Relaxed structures: Pnma PdSi(111) on F-43m ZnTe(110)

3 cells of PdSi(111) on 5 of ZnTe(110), with [1-21] along [1-11]; the film is strained by +2.6% and −4.7% in the plane and +0.9% along its normal. The learned potential PET-MAD placed the film on the substrate, for up to three pairs of terminations. DFT then relaxed up to 6 Å on each side of the interface, with the rest of the substrate held and the rest of the film rigid, and the same atoms of each slab alone.

The strained slab of Pnma PdSi(111) alone (60 Pd and 60 Si atoms), relaxed in r2SCAN+rVV10:
120
Lattice="-8.606 6.0853 0 -4.303 -12.1707 0 0 0 25.6" pbc="T T F"
Si -4.998 -8.909 6.802
Si -6.432 -2.824 6.802
Si -7.866 3.262 6.802
Si -9.895 -5.883 7.048
Si -2.723 -5.883 7.048
Si -4.157 0.202 7.048
Si -8.719 -7.992 7.092
Pd -11.426 -4.006 7.13
Pd -4.254 -4.006 7.13
Si -10.154 -1.907 7.092
Si -2.982 -1.907 7.092
Pd -5.689 2.08 7.13
Si -5.001 -11.329 7.375
Pd -7.139 -10.027 7.353
Si -6.435 -5.244 7.375
Pd -8.574 -3.941 7.353
Pd -1.402 -3.941 7.353
Si -7.869 0.841 7.375
Pd -6.53 -7.484 8.243
Pd -7.964 -1.399 8.243
Pd -0.792 -1.399 8.243
Pd -3.637 -7.782 8.631
Pd -5.071 -1.697 8.631
Pd -6.506 4.389 8.631
Si -3.64 -10.113 9.365
Si -5.075 -4.028 9.364
Si -6.509 2.058 9.365
Si -8.625 -7.236 9.636
Pd -10.08 -5.221 9.603
Pd -2.908 -5.221 9.603
Si -10.059 -1.15 9.636
Si -2.888 -1.15 9.636
Pd -4.343 0.864 9.603
Si -7.161 -9.37 9.73
Si -8.596 -3.284 9.73
Si -1.424 -3.284 9.73
Pd -7.178 -5.311 9.943
Pd -8.612 0.775 9.943
Pd -1.44 0.775 9.943
Si -12.231 -6.514 10.081
Si -5.06 -6.514 10.081
Si -6.494 -0.429 10.081
Pd -5.019 -8.868 10.946
Pd -6.453 -2.782 10.946
Pd -7.888 3.303 10.946
Pd -10.708 -2.977 11.19
Pd -3.536 -2.977 11.19
Pd -4.97 3.108 11.19
Si -10.696 -5.369 11.982
Si -3.525 -5.369 11.982
Si -4.959 0.716 11.982
Pd -8.54 -6.528 12.201
Pd -9.974 -0.443 12.201
Pd -2.802 -0.443 12.201
Si -7.138 -8.574 12.344
Si -8.573 -2.489 12.344
Si -1.401 -2.489 12.344
Si -5.617 -10.699 12.389
Si -7.052 -4.613 12.389
Si -8.486 1.472 12.389
Pd -5.652 -6.659 12.535
Pd -7.087 -0.573 12.535
Pd -8.521 5.512 12.535
Si -3.494 -7.818 12.753
Si -4.929 -1.732 12.753
Si -6.363 4.353 12.753
Pd -12.044 -4.115 13.538
Pd -4.873 -4.115 13.538
Pd -6.307 1.97 13.538
Pd -9.158 -4.324 13.824
Pd -1.987 -4.324 13.824
Pd -3.421 1.761 13.824
Si -9.133 -6.693 14.612
Si -10.568 -0.608 14.612
Si -3.396 -0.608 14.612
Pd -6.987 -7.872 14.834
Pd -8.421 -1.787 14.834
Pd -1.25 -1.787 14.834
Si -5.541 -9.874 14.918
Si -6.976 -3.789 14.918
Si -8.41 2.297 14.918
Pd -4.078 -7.955 15.136
Si -12.688 -5.946 15.053
Si -5.516 -5.946 15.053
Pd -5.513 -1.869 15.136
Si -6.951 0.139 15.053
Pd -6.947 4.216 15.136
Si -10.545 -3.074 15.344
Si -3.374 -3.074 15.344
Si -4.808 3.011 15.344
Pd -10.541 -5.431 16.138
Pd -3.37 -5.431 16.138
Pd -4.804 0.655 16.138
Pd -7.666 -5.605 16.322
Pd -9.1 0.48 16.322
Pd -1.929 0.48 16.322
Pd -5.512 -9.198 17.31
Si -7.64 -7.997 17.317
Pd -6.946 -3.112 17.31
Si -9.074 -1.912 17.317
Si -1.903 -1.912 17.317
Pd -8.381 2.973 17.31
Si -4.055 -11.128 17.505
Si -5.49 -5.042 17.505
Si -6.924 1.043 17.505
Pd -11.228 -3.143 17.616
Pd -4.056 -3.143 17.616
Pd -5.491 2.942 17.616
Si -4.096 -7.268 17.771
Si -5.531 -1.183 17.771
Si -6.965 4.903 17.771
Si -9.04 -4.325 18.014
Si -1.869 -4.325 18.014
Si -3.303 1.76 18.014
Pd -9.148 -6.607 18.517
Pd -10.582 -0.521 18.517
Pd -3.41 -0.521 18.517
Pd -6.191 -6.816 18.771
Pd -7.625 -0.731 18.771
Pd -0.454 -0.731 18.771
